Relaxed crystal structures

RbCeHgO3 (P-62m), relaxed in r2SCAN:
{"group": "P-62m", "cell": {"a": 6.078, "c": 7.235}, "sites": [["Rb", "2c", "1/3", "2/3", 0], ["Ce", "2d", "1/3", "2/3", 0.5], ["Hg", "2e", 0, 0, 0.3134], ["O", "6i", 0.4179, 0, 0.3102]]}

RbCeHgO3 (Cmmm), relaxed in r2SCAN:
{"group": "Cmmm", "cell": {"a": 4.49, "b": 28.148, "c": 4.283}, "sites": [["Hg", "4i", 0, 0.0457, 0], ["O", "4i", 0, 0.1161, 0], ["Ce", "4i", 0, 0.2013, 0], ["O", "4i", 0, 0.2836, 0], ["O", "4j", 0, 0.1914, 0.5], ["Rb", "4j", 0, 0.369, 0.5]]}

RbCeHgO3 (C2/m), relaxed in r2SCAN:
{"group": "C2/m", "cell": {"a": 21.195, "b": 3.538, "c": 7.166, "beta": 86.36}, "sites": [["Ce", "4i", 0.3175, 0, 0.8861], ["O", "4i", 0.2107, 0, 0.9103], ["O", "4i", 0.8245, 0, 0.6961], ["O", "4i", 0.4079, 0, 1.0169], ["Rb", "4i", 0.3386, 0, 0.3694], ["Hg", "2b", 0, 0.5, 0], ["Hg", "2c", 0, 0, 0.5]]}

RbCeHgO3 (Pmmn), relaxed in r2SCAN:
{"group": "Pmmn", "origin": 2, "cell": {"a": 3.806, "b": 3.946, "c": 92.161}, "sites": [["Rb", "2a", 0.25, 0.25, 0.0787], ["Rb", "2a", 0.25, 0.25, 0.135], ["Rb", "2a", 0.25, 0.25, 0.2414], ["Rb", "2a", 0.25, 0.25, 0.2991], ["Rb", "2a", 0.25, 0.25, 0.7842], ["Rb", "2a", 0.25, 0.25, 0.8395], ["Ce", "2a", 0.25, 0.25, 0.3678], ["Ce", "2a", 0.25, 0.25, 0.4266], ["Ce", "2a", 0.25, 0.25, 0.4853], ["Ce", "2a", 0.25, 0.25, 0.544], ["Ce", "2a", 0.25, 0.25, 0.6027], ["Ce", "2a", 0.25, 0.25, 0.6615], ["Hg", "2a", 0.25, 0.25, 0.0295], ["Hg", "2a", 0.25, 0.25, 0.1882], ["Hg", "2a", 0.25, 0.25, 0.7312], ["Hg", "2a", 0.25, 0.25, 0.8925], ["Hg", "2a", 0.25, 0.25, 0.9513], ["Hg", "2a", 0.25, 0.25, 0.9906], ["O", "2a", 0.25, 0.25, 0.1669], ["O", "2a", 0.25, 0.25, 0.2096], ["O", "2a", 0.25, 0.25, 0.71], ["O", "2a", 0.25, 0.25, 0.7526], ["O", "2a", 0.25, 0.25, 0.8711], ["O", "2a", 0.25, 0.25, 0.9138], ["O", "2b", 0.25, 0.75, 0.3262], ["O", "2b", 0.25, 0.75, 0.3548], ["O", "2b", 0.25, 0.75, 0.3834], ["O", "2b", 0.25, 0.75, 0.4124], ["O", "2b", 0.25, 0.75, 0.4415], ["O", "2b", 0.25, 0.75, 0.4708], ["O", "2b", 0.25, 0.75, 0.5001], ["O", "2b", 0.25, 0.75, 0.5296], ["O", "2b", 0.25, 0.75, 0.559], ["O", "2b", 0.25, 0.75, 0.5888], ["O", "2b", 0.25, 0.75, 0.6188], ["O", "2b", 0.25, 0.75, 0.6501]]}

RbCeHgO3 (Pmmn), relaxed in r2SCAN:
{"group": "Pmmn", "origin": 2, "cell": {"a": 3.952, "b": 3.814, "c": 90.9}, "sites": [["Ce", "2a", 0.25, 0.25, 0.0149], ["Ce", "2a", 0.75, 0.75, 0.0446], ["Ce", "2a", 0.25, 0.25, 0.0744], ["Ce", "2a", 0.75, 0.75, 0.1041], ["Ce", "2a", 0.25, 0.25, 0.134], ["Ce", "2a", 0.75, 0.75, 0.1637], ["O", "2b", 0.75, 0.25, 0.9999], ["O", "2b", 0.75, 0.25, 0.0295], ["O", "2b", 0.25, 0.75, 0.03], ["O", "2b", 0.75, 0.25, 0.0593], ["O", "2b", 0.25, 0.75, 0.0598], ["O", "2b", 0.75, 0.25, 0.0887], ["O", "2b", 0.25, 0.75, 0.0899], ["O", "2b", 0.75, 0.25, 0.1181], ["O", "2b", 0.25, 0.75, 0.1203], ["O", "2b", 0.75, 0.25, 0.1469], ["O", "2b", 0.25, 0.75, 0.1517], ["O", "2b", 0.75, 0.25, 0.1758], ["Hg", "2b", 0.25, 0.75, 0.1955], ["Hg", "2b", 0.75, 0.25, 0.2147], ["Hg", "2b", 0.25, 0.75, 0.2361], ["Rb", "2b", 0.75, 0.25, 0.2666], ["O", "2b", 0.25, 0.75, 0.2742], ["Hg", "2b", 0.25, 0.75, 0.2957], ["O", "2b", 0.25, 0.75, 0.3174], ["Rb", "2b", 0.75, 0.25, 0.3235], ["Rb", "2b", 0.25, 0.75, 0.3494], ["O", "2b", 0.75, 0.25, 0.3558], ["Hg", "2b", 0.75, 0.25, 0.3774], ["O", "2b", 0.75, 0.25, 0.3991], ["Rb", "2b", 0.25, 0.75, 0.4054], ["Rb", "2b", 0.75, 0.25, 0.4312], ["O", "2b", 0.25, 0.75, 0.4375], ["Hg", "2b", 0.25, 0.75, 0.4591], ["O", "2b", 0.25, 0.75, 0.4808], ["Rb", "2b", 0.75, 0.25, 0.4871]]}

RbCeHgO3 (C2/m), relaxed in r2SCAN:
{"group": "C2/m", "cell": {"a": 19.737, "b": 3.822, "c": 37.29, "beta": 94}, "sites": [["Ce", "4i", 0.1152, 0, 0.0422], ["Ce", "4i", 0.4515, 0, 0.0441], ["Ce", "4i", 0.784, 0, 0.0418], ["Ce", "4i", 0.0209, 0, 0.1326], ["Ce", "4i", 0.3484, 0, 0.1271], ["Ce", "4i", 0.6838, 0, 0.1247], ["O", "4i", 0.8928, 0, 0.0213], ["O", "4i", 0.2259, 0, 0.0213], ["O", "4i", 0.5569, 0, 0.0213], ["O", "4i", 0.0077, 0, 0.0657], ["O", "4i", 0.3445, 0, 0.0644], ["O", "4i", 0.6738, 0, 0.0625], ["O", "4i", 0.1276, 0, 0.1052], ["O", "4i", 0.4601, 0, 0.1119], ["O", "4i", 0.789, 0, 0.1036], ["O", "4i", 0.8918, 0, 0.1543], ["O", "4i", 0.2455, 0, 0.1526], ["O", "4i", 0.587, 0, 0.1487], ["Hg", "4i", 0.1126, 0, 0.2192], ["O", "4i", 0.0231, 0, 0.192], ["O", "4i", 0.1965, 0, 0.2506], ["Rb", "4i", 0.439, 0, 0.2178], ["Rb", "4i", 0.7757, 0, 0.2165], ["Hg", "4i", 0.9702, 0, 0.3029], ["O", "4i", 0.8876, 0, 0.2698], ["O", "4i", 0.0531, 0, 0.3357], ["Rb", "4i", 0.3033, 0, 0.3031], ["Rb", "4i", 0.6371, 0, 0.301], ["Hg", "4i", 0.8282, 0, 0.3856], ["O", "4i", 0.7434, 0, 0.3537], ["O", "4i", 0.9168, 0, 0.4128], ["Rb", "4i", 0.1663, 0, 0.3841], ["Rb", "4i", 0.4989, 0, 0.3888], ["Hg", "4i", 0.928, 0, 0.4769], ["Hg", "4i", 0.2835, 0, 0.4641], ["Hg", "4i", 0.6232, 0, 0.4645]]}

RbCeHgO3 (Amm2), relaxed in r2SCAN:
{"group": "Amm2", "cell": {"a": 3.953, "b": 3.814, "c": 180.919}, "sites": [["Ce", "2a", 0, 0, 0.0075], ["Ce", "2b", 0.5, 0.5, 0.0224], ["Ce", "2a", 0, 0, 0.0374], ["Ce", "2b", 0.5, 0.5, 0.0523], ["Ce", "2a", 0, 0, 0.0674], ["Ce", "2b", 0.5, 0.5, 0.0823], ["Ce", "2b", 0.5, 0.5, 0.9925], ["Ce", "2a", 0, 0, 0.9776], ["Ce", "2b", 0.5, 0.5, 0.9627], ["Ce", "2a", 0, 0, 0.9477], ["Ce", "2b", 0.5, 0.5, 0.9327], ["Ce", "2a", 0, 0, 0.9178], ["O", "2b", 0.5, 0, 1], ["O", "2b", 0.5, 0, 0.0149], ["O", "2b", 0.5, 0, 0.0298], ["O", "2b", 0.5, 0, 0.0446], ["O", "2b", 0.5, 0, 0.0593], ["O", "2b", 0.5, 0, 0.0738], ["O", "2b", 0.5, 0, 0.0883], ["O", "2b", 0.5, 0, 0.985], ["O", "2b", 0.5, 0, 0.97], ["O", "2b", 0.5, 0, 0.9548], ["O", "2b", 0.5, 0, 0.9396], ["O", "2b", 0.5, 0, 0.9236], ["O", "2a", 0, 0.5, 0.0001], ["O", "2a", 0, 0.5, 0.0151], ["O", "2a", 0, 0.5, 0.0301], ["O", "2a", 0, 0.5, 0.0452], ["O", "2a", 0, 0.5, 0.0605], ["O", "2a", 0, 0.5, 0.0762], ["O", "2a", 0, 0.5, 0.9852], ["O", "2a", 0, 0.5, 0.9703], ["O", "2a", 0, 0.5, 0.9555], ["O", "2a", 0, 0.5, 0.9407], ["O", "2a", 0, 0.5, 0.9262], ["O", "2a", 0, 0.5, 0.9116], ["Hg", "2a", 0, 0.5, 0.0983], ["Hg", "2b", 0.5, 0, 0.1075], ["Hg", "2a", 0, 0.5, 0.1177], ["Hg", "2b", 0.5, 0, 0.1274], ["Hg", "2a", 0, 0.5, 0.1375], ["Hg", "2b", 0.5, 0, 0.1473], ["Rb", "2a", 0, 0.5, 0.1625], ["O", "2b", 0.5, 0, 0.1664], ["Hg", "2b", 0.5, 0, 0.1772], ["O", "2b", 0.5, 0, 0.1881], ["Rb", "2a", 0, 0.5, 0.1912], ["Rb", "2b", 0.5, 0, 0.2042], ["O", "2a", 0, 0.5, 0.2074], ["Hg", "2a", 0, 0.5, 0.2182], ["O", "2a", 0, 0.5, 0.2291], ["Rb", "2b", 0.5, 0, 0.2323], ["Rb", "2a", 0, 0.5, 0.2452], ["O", "2b", 0.5, 0, 0.2484], ["Hg", "2b", 0.5, 0, 0.2593], ["O", "2b", 0.5, 0, 0.2702], ["Rb", "2a", 0, 0.5, 0.2733], ["Rb", "2b", 0.5, 0, 0.2863], ["O", "2a", 0, 0.5, 0.2895], ["Hg", "2a", 0, 0.5, 0.3004], ["O", "2a", 0, 0.5, 0.3112], ["Rb", "2b", 0.5, 0, 0.3144], ["Rb", "2a", 0, 0.5, 0.3274], ["O", "2b", 0.5, 0, 0.3305], ["Hg", "2b", 0.5, 0, 0.3414], ["O", "2b", 0.5, 0, 0.3523], ["Rb", "2a", 0, 0.5, 0.3554], ["Rb", "2b", 0.5, 0, 0.3685], ["O", "2a", 0, 0.5, 0.3715], ["Hg", "2a", 0, 0.5, 0.3824], ["O", "2a", 0, 0.5, 0.3932], ["Rb", "2b", 0.5, 0, 0.3978]]}

RbCeHgO3 (Cm), relaxed in r2SCAN:
{"group": "Cm", "cell": {"a": 19.577, "b": 3.83, "c": 37.823, "beta": 93.6}, "sites": [["Ce", "2a", 0.1152, 0, 0.0422], ["Ce", "2a", 0.4507, 0, 0.0436], ["Ce", "2a", 0.7834, 0, 0.0413], ["Ce", "2a", 0.019, 0, 0.1315], ["Ce", "2a", 0.3476, 0, 0.1255], ["Ce", "2a", 0.6827, 0, 0.1237], ["Ce", "2a", 0.8837, 0, 0.9581], ["Ce", "2a", 0.5493, 0, 0.9578], ["Ce", "2a", 0.2163, 0, 0.9578], ["Ce", "2a", 0.9833, 0, 0.874], ["Ce", "2a", 0.6503, 0, 0.8741], ["Ce", "2a", 0.3165, 0, 0.8746], ["O", "2a", 0.8922, 0, 0.0213], ["O", "2a", 0.2257, 0, 0.021], ["O", "2a", 0.5568, 0, 0.0213], ["O", "2a", 0.0072, 0, 0.065], ["O", "2a", 0.3434, 0, 0.0638], ["O", "2a", 0.6732, 0, 0.0622], ["O", "2a", 0.127, 0, 0.1044], ["O", "2a", 0.4593, 0, 0.1103], ["O", "2a", 0.7884, 0, 0.1028], ["O", "2a", 0.8931, 0, 0.1519], ["O", "2a", 0.2449, 0, 0.1513], ["O", "2a", 0.5854, 0, 0.1474], ["O", "2a", 0.1077, 0, 0.9792], ["O", "2a", 0.7746, 0, 0.9788], ["O", "2a", 0.4415, 0, 0.9792], ["O", "2a", 0.9918, 0, 0.9363], ["O", "2a", 0.6578, 0, 0.9364], ["O", "2a", 0.325, 0, 0.9366], ["O", "2a", 0.8748, 0, 0.8956], ["O", "2a", 0.5408, 0, 0.8951], ["O", "2a", 0.2082, 0, 0.8957], ["O", "2a", 0.0923, 0, 0.8532], ["O", "2a", 0.7577, 0, 0.8532], ["O", "2a", 0.4233, 0, 0.8529], ["Hg", "2a", 0.1106, 0, 0.2179], ["O", "2a", 0.0218, 0, 0.1902], ["O", "2a", 0.1942, 0, 0.2492], ["Rb", "2a", 0.4366, 0, 0.2148], ["Rb", "2a", 0.773, 0, 0.2144], ["Hg", "2a", 0.9676, 0, 0.2984], ["O", "2a", 0.8854, 0, 0.2655], ["O", "2a", 0.0494, 0, 0.3316], ["Rb", "2a", 0.3022, 0, 0.3001], ["Rb", "2a", 0.6378, 0, 0.2998], ["Hg", "2a", 0.8304, 0, 0.3836], ["O", "2a", 0.7492, 0, 0.3502], ["O", "2a", 0.9121, 0, 0.4168], ["Rb", "2a", 0.1613, 0, 0.3824], ["Rb", "2a", 0.498, 0, 0.3826], ["Hg", "2a", 0.6922, 0, 0.4651], ["O", "2a", 0.61, 0, 0.4323], ["O", "2a", 0.7736, 0, 0.4983], ["Rb", "2a", 0.0248, 0, 0.4675], ["Rb", "2a", 0.3618, 0, 0.4667], ["Hg", "2a", 0.5552, 0, 0.5526], ["O", "2a", 0.4744, 0, 0.5186], ["O", "2a", 0.6378, 0, 0.5854], ["Rb", "2a", 0.8846, 0, 0.5487], ["Rb", "2a", 0.2178, 0, 0.5477], ["Hg", "2a", 0.4115, 0, 0.6277], ["O", "2a", 0.3238, 0, 0.5987], ["O", "2a", 0.5017, 0, 0.6527], ["Rb", "2a", 0.7517, 0, 0.6317], ["Rb", "2a", 0.0895, 0, 0.638], ["Hg", "2a", 0.5045, 0, 0.7164], ["Hg", "2a", 0.8718, 0, 0.7093], ["Hg", "2a", 0.2243, 0, 0.7208], ["Hg", "2a", 0.6367, 0, 0.771], ["Hg", "2a", 0.3482, 0, 0.7805], ["Hg", "2a", 0.9913, 0, 0.7833]]}

RbCeHgO3 (C2/m), relaxed in r2SCAN:
{"group": "C2/m", "cell": {"a": 23.721, "b": 3.719, "c": 5.701, "beta": 91.77}, "sites": [["Ce", "4i", 0.2827, 0, 0.2549], ["O", "4i", 0.7886, 0, 0.0229], ["O", "4i", 0.7929, 0, 0.5028], ["O", "4i", 0.3836, 0, 0.1795], ["Rb", "4i", 0.8849, 0, 0.8186], ["Hg", "4i", 0.4545, 0, 0.3692]]}

RbCe3HgO7 (C2/m), relaxed in r2SCAN:
{"group": "C2/m", "cell": {"a": 40.166, "b": 3.778, "c": 5.496, "beta": 92.04}, "sites": [["Ce", "4i", 0.2733, 0, 0.256], ["O", "4i", 0.7741, 0, 0.006], ["O", "4i", 0.7742, 0, 0.5065], ["Ce", "4i", 0.8238, 0, 0.7706], ["O", "4i", 0.322, 0, 0.0197], ["O", "4i", 0.3226, 0, 0.5195], ["Ce", "4i", 0.3678, 0, 0.2817], ["O", "4i", 0.8688, 0, 0.0416], ["O", "4i", 0.8717, 0, 0.5261], ["O", "4i", 0.4273, 0, 0.2144], ["Rb", "4i", 0.9262, 0, 0.8337], ["Hg", "4i", 0.4716, 0, 0.3828]]}

RbHgO (I4/mmm), relaxed in r2SCAN:
{"group": "I4/mmm", "cell": {"a": 4.105, "c": 19.614}, "sites": [["Hg", "4e", 0, 0, 0.0658], ["O", "4e", 0, 0, 0.1673], ["Rb", "4e", 0, 0, 0.3107]]}

RbCeHgO3 (Imm2), relaxed in r2SCAN:
{"group": "Imm2", "cell": {"a": 3.957, "b": 3.811, "c": 181.742}, "sites": [["Ce", "2a", 0, 0, 0.0075], ["Ce", "2a", 0.5, 0.5, 0.0224], ["Ce", "2a", 0, 0, 0.0373], ["Ce", "2a", 0.5, 0.5, 0.0521], ["Ce", "2a", 0, 0, 0.0671], ["Ce", "2a", 0.5, 0.5, 0.0819], ["Ce", "2a", 0.5, 0.5, 0.9926], ["Ce", "2a", 0, 0, 0.9778], ["Ce", "2a", 0.5, 0.5, 0.9629], ["Ce", "2a", 0, 0, 0.948], ["Ce", "2a", 0.5, 0.5, 0.9331], ["Ce", "2a", 0, 0, 0.9182], ["O", "2b", 0.5, 0, 1], ["O", "2b", 0.5, 0, 0.0148], ["O", "2b", 0.5, 0, 0.0297], ["O", "2b", 0.5, 0, 0.0444], ["O", "2b", 0.5, 0, 0.0591], ["O", "2b", 0.5, 0, 0.0735], ["O", "2b", 0.5, 0, 0.088], ["O", "2b", 0.5, 0, 0.9851], ["O", "2b", 0.5, 0, 0.9701], ["O", "2b", 0.5, 0, 0.9551], ["O", "2b", 0.5, 0, 0.9399], ["O", "2b", 0.5, 0, 0.9241], ["O", "2b", 0, 0.5, 0.0001], ["O", "2b", 0, 0.5, 0.0151], ["O", "2b", 0, 0.5, 0.03], ["O", "2b", 0, 0.5, 0.045], ["O", "2b", 0, 0.5, 0.0602], ["O", "2b", 0, 0.5, 0.0759], ["O", "2b", 0, 0.5, 0.9853], ["O", "2b", 0, 0.5, 0.9704], ["O", "2b", 0, 0.5, 0.9557], ["O", "2b", 0, 0.5, 0.941], ["O", "2b", 0, 0.5, 0.9265], ["O", "2b", 0, 0.5, 0.9121], ["Hg", "2b", 0, 0.5, 0.0979], ["Hg", "2b", 0.5, 0, 0.1071], ["Hg", "2b", 0, 0.5, 0.1173], ["Hg", "2b", 0.5, 0, 0.1269], ["Hg", "2b", 0, 0.5, 0.137], ["Hg", "2b", 0.5, 0, 0.1467], ["Rb", "2b", 0, 0.5, 0.1618], ["O", "2b", 0.5, 0, 0.1656], ["Hg", "2b", 0.5, 0, 0.1764], ["O", "2b", 0.5, 0, 0.1873], ["Rb", "2b", 0, 0.5, 0.1903], ["Rb", "2b", 0.5, 0, 0.2033], ["O", "2b", 0, 0.5, 0.2064], ["Hg", "2b", 0, 0.5, 0.2173], ["O", "2b", 0, 0.5, 0.2281], ["Rb", "2b", 0.5, 0, 0.2312], ["Rb", "2b", 0, 0.5, 0.2441], ["O", "2b", 0.5, 0, 0.2473], ["Hg", "2b", 0.5, 0, 0.2581], ["O", "2b", 0.5, 0, 0.2689], ["Rb", "2b", 0, 0.5, 0.2721], ["Rb", "2b", 0.5, 0, 0.285], ["O", "2b", 0, 0.5, 0.2881], ["Hg", "2b", 0, 0.5, 0.299], ["O", "2b", 0, 0.5, 0.3098], ["Rb", "2b", 0.5, 0, 0.313], ["Rb", "2b", 0, 0.5, 0.3259], ["O", "2b", 0.5, 0, 0.329], ["Hg", "2b", 0.5, 0, 0.3398], ["O", "2b", 0.5, 0, 0.3507], ["Rb", "2b", 0, 0.5, 0.3538], ["Rb", "2b", 0.5, 0, 0.3668], ["O", "2b", 0, 0.5, 0.3698], ["Hg", "2b", 0, 0.5, 0.3807], ["O", "2b", 0, 0.5, 0.3914], ["Rb", "2b", 0.5, 0, 0.3958]]}

RbCeHgO3 (P-1), relaxed in r2SCAN:
{"group": "P-1", "cell": {"a": 3.683, "b": 8.627, "c": 15.6, "alpha": 78.16, "beta": 86.36, "gamma": 78.62}, "sites": [["Rb", "2i", 0.1774, 0.3946, 0.1859], ["Rb", "2i", 0.2841, 0.9869, 0.2825], ["Ce", "2i", 0.1584, 0.1945, 0.4827], ["Ce", "2i", 0.4931, 0.4334, 0.6274], ["Hg", "2i", 0.0193, 0.842, 0.9602], ["Hg", "2i", 0.277, 0.2271, 0.8851], ["O", "2i", 0.0813, 0.2714, 0.6193], ["O", "2i", 0.0912, 0.4028, 0.3603], ["O", "2i", 0.2576, 0.8544, 0.8416], ["O", "2i", 0.2617, 0.9389, 0.5651], ["O", "2i", 0.4181, 0.6528, 0.5068], ["O", "2i", 0.4977, 0.6562, 0.2275]]}
